Relaxed structures: Im-3m K(110) on Pnma GdGaO3(100)

2 cells of K(110) on 1 of GdGaO3(100), with [001] along [001]; the film is strained by +1.0% and −0.4% in the plane and +0.2% along its normal. The learned potential PET-MAD placed the film on the substrate, for up to three pairs of terminations. DFT then relaxed up to 6 Å on each side of the interface, with the rest of the substrate held and the rest of the film rigid, and the same atoms of each slab alone.

The interface (Ga14Gd14K8O42), relaxed in r2SCAN+rVV10:
78
Lattice="5.2852 0 0 0 7.5784 0 0 0 44.8" pbc="T T F"
O 3.55 0.148 6.514
O 3.549 3.644 6.512
O 0.559 1.896 7.125
Gd 2.801 5.686 7.143
Ga 5.169 0.13 7.479
Ga 5.168 3.662 7.477
O 4.969 5.684 7.476
Gd 2.694 1.897 7.602
O 1.566 4.185 8.444
O 1.566 7.183 8.444
O 4.279 0.395 9.147
O 4.276 3.39 9.144
Gd 0.147 5.684 9.76
O 2.079 1.895 9.915
Ga 2.631 0.022 10.113
Ga 2.631 3.769 10.114
O 3.182 5.684 10.242
Gd 5.202 1.895 10.527
O 1.068 4.203 11.248
O 1.069 7.164 11.249
O 3.69 0.392 11.786
O 3.69 3.397 11.786
Gd 2.554 5.684 12.543
O 0.527 1.895 12.725
Ga 0 0 12.891
Ga 0 3.789 12.891
O 4.758 5.684 13.057
Gd 2.731 1.895 13.239
O 1.595 4.181 13.996
O 1.595 7.186 13.996
O 4.238 0.392 14.55
O 4.238 3.397 14.55
Gd 0.088 5.684 15.307
O 2.115 1.895 15.489
Ga 2.643 0 15.655
Ga 2.643 3.789 15.655
O 3.17 5.684 15.821
Gd 5.197 1.895 16.003
O 1.048 4.181 16.76
O 1.048 7.186 16.76
O 3.69 0.392 17.314
O 3.69 3.397 17.314
Gd 2.554 5.684 18.072
O 0.527 1.895 18.253
Ga 0 0 18.419
Ga 0 3.789 18.419
O 4.758 5.684 18.585
Gd 2.731 1.895 18.767
O 1.595 4.181 19.524
O 1.595 7.186 19.524
O 4.233 0.397 20.075
O 4.233 3.392 20.075
Gd 0.085 5.683 20.812
O 2.118 1.894 21.068
Ga 2.649 3.796 21.182
Ga 2.649 7.57 21.181
O 3.167 5.683 21.352
Gd 5.165 1.894 21.585
O 1.035 4.172 22.253
O 1.034 7.194 22.254
O 3.719 0.365 22.851
O 3.719 3.421 22.85
Gd 2.58 5.683 23.617
O 0.339 1.893 23.925
Ga 0.099 3.898 23.946
Ga 0.098 7.466 23.945
Gd 2.608 1.894 24.185
O 4.723 5.682 24.25
O 1.735 3.97 24.942
O 1.732 7.395 24.945
K 0.497 1.862 26.887
K 2.22 5.665 26.975
K 2.728 1.106 30.804
K 5.208 4.886 30.898
K 5.266 0.988 34.702
K 2.624 4.777 34.702
K 2.625 0.987 38.454
K 5.267 4.776 38.454

The strained slab of Im-3m K(110) alone (K8), relaxed in r2SCAN+rVV10:
8
Lattice="5.2852 0 0 0 7.5784 0 0 0 25.6" pbc="T T F"
K 5.256 1.472 7.213
K 2.63 5.257 7.207
K 2.59 1.018 10.925
K 5.234 4.812 10.93
K 5.224 0.962 14.641
K 2.582 4.751 14.641
K 2.583 0.961 18.393
K 5.226 4.75 18.393
